Relaxed structures: P42/nmc HfO2(001) on Immm Rb2PtS2(001)

2 cells of HfO2(001) on 1 of Rb2PtS2(001), with [100] along [100]; the film is strained by +2.2% and +1.9% in the plane and −0.7% along its normal. The learned potential PET-MAD placed the film on the substrate, for up to three pairs of terminations. DFT then relaxed up to 6 Å on each side of the interface, with the rest of the substrate held and the rest of the film rigid, and the same atoms of each slab alone.

The interface (14 Hf, 28 O, 5 Pt, 10 Rb and 10 S atoms), relaxed in r2SCAN+rVV10:
67
Lattice="3.6415 0 0 0 7.2623 0 0 0 56" pbc="T T F"
Rb 1.82 3.635 6.51
Pt 1.814 0.001 8.173
S 3.637 1.522 8.171
S 3.634 5.741 8.171
Rb 1.814 3.631 10.128
Rb 0.001 7.261 11.207
S 1.821 2.104 13.106
Pt 0 3.631 13.106
S 1.821 5.158 13.106
Rb 0 0 14.984
Rb 1.821 3.631 16.124
Pt 1.821 0 18.002
S 0 1.527 18.002
S 0 5.736 18.002
Rb 1.821 3.631 19.88
Rb 0 0 21.02
S 1.821 2.104 22.898
Pt 0 3.631 22.898
S 1.821 5.158 22.898
Rb 3.639 0 24.822
Rb 1.816 3.628 25.913
S 3.634 5.747 27.85
Pt 1.812 -0.001 27.863
S 3.632 1.514 27.864
Rb 1.808 3.639 29.553
O 1.445 1.883 32.072
O 2.105 5.258 32.087
Hf 3.216 1.772 32.962
Hf 0.351 5.363 33.012
O 3.535 7.193 33.786
O 3.56 3.572 33.877
O 2.011 1.749 34.723
O 1.707 5.394 34.727
Hf 2.233 3.583 35.647
Hf 2.242 7.18 35.633
O 0.389 3.596 36.611
O 0.398 7.242 36.586
O 2.235 1.779 37.218
O 2.249 5.412 37.201
Hf 0.419 1.705 38.198
Hf 0.419 5.336 38.198
O 0.419 3.521 39.216
O 0.419 7.152 39.216
O 2.24 1.705 39.74
O 2.24 5.336 39.74
Hf 2.24 3.521 40.758
Hf 2.24 7.152 40.758
O 0.419 3.521 41.773
O 0.419 7.152 41.773
O 2.24 1.705 42.3
O 2.24 5.337 42.3
Hf 0.419 1.705 43.315
Hf 0.419 5.336 43.315
O 0.423 3.521 44.304
O 0.423 7.152 44.304
O 2.23 1.706 44.936
O 2.23 5.337 44.936
Hf 2.2 3.521 45.909
Hf 2.2 7.153 45.909
O 0.384 3.53 46.85
O 0.384 7.161 46.85
O 2.203 1.718 47.626
O 2.203 5.349 47.626
Hf 0.382 1.715 48.519
Hf 0.382 5.346 48.519
O 0.378 3.531 49.434
O 0.378 7.162 49.434

The strained slab of P42/nmc HfO2(001) alone (14 Hf and 28 O atoms), relaxed in r2SCAN+rVV10:
42
Lattice="3.6415 0 0 0 7.2623 0 0 0 30.72" pbc="T T F"
O 1.448 1.847 6.69
O 2.106 5.479 6.699
Hf 3.223 1.846 7.566
Hf 0.343 5.479 7.6
O 3.548 0.023 8.448
O 3.547 3.671 8.446
O 2.009 1.845 9.335
O 1.713 5.476 9.336
Hf 2.212 0.02 10.244
Hf 2.208 3.683 10.238
O 0.365 0.014 11.203
O 0.364 3.636 11.202
O 2.204 1.778 11.835
O 2.22 5.418 11.817
Hf 0.388 1.695 12.812
Hf 0.388 5.326 12.812
O 0.388 3.51 13.83
O 0.388 7.141 13.83
O 2.209 1.695 14.354
O 2.209 5.326 14.354
Hf 2.209 3.51 15.373
Hf 2.209 7.141 15.373
O 0.388 3.511 16.387
O 0.388 7.142 16.387
O 2.209 1.695 16.914
O 2.209 5.326 16.914
Hf 0.388 1.695 17.929
Hf 0.388 5.326 17.929
O 0.392 3.511 18.918
O 0.392 7.142 18.918
O 2.199 1.696 19.55
O 2.199 5.327 19.55
Hf 2.169 3.511 20.524
Hf 2.169 7.142 20.524
O 0.353 3.52 21.464
O 0.353 7.151 21.464
O 2.172 1.707 22.24
O 2.172 5.339 22.24
Hf 0.351 1.705 23.133
Hf 0.351 5.336 23.133
O 0.347 3.521 24.048
O 0.347 7.152 24.048
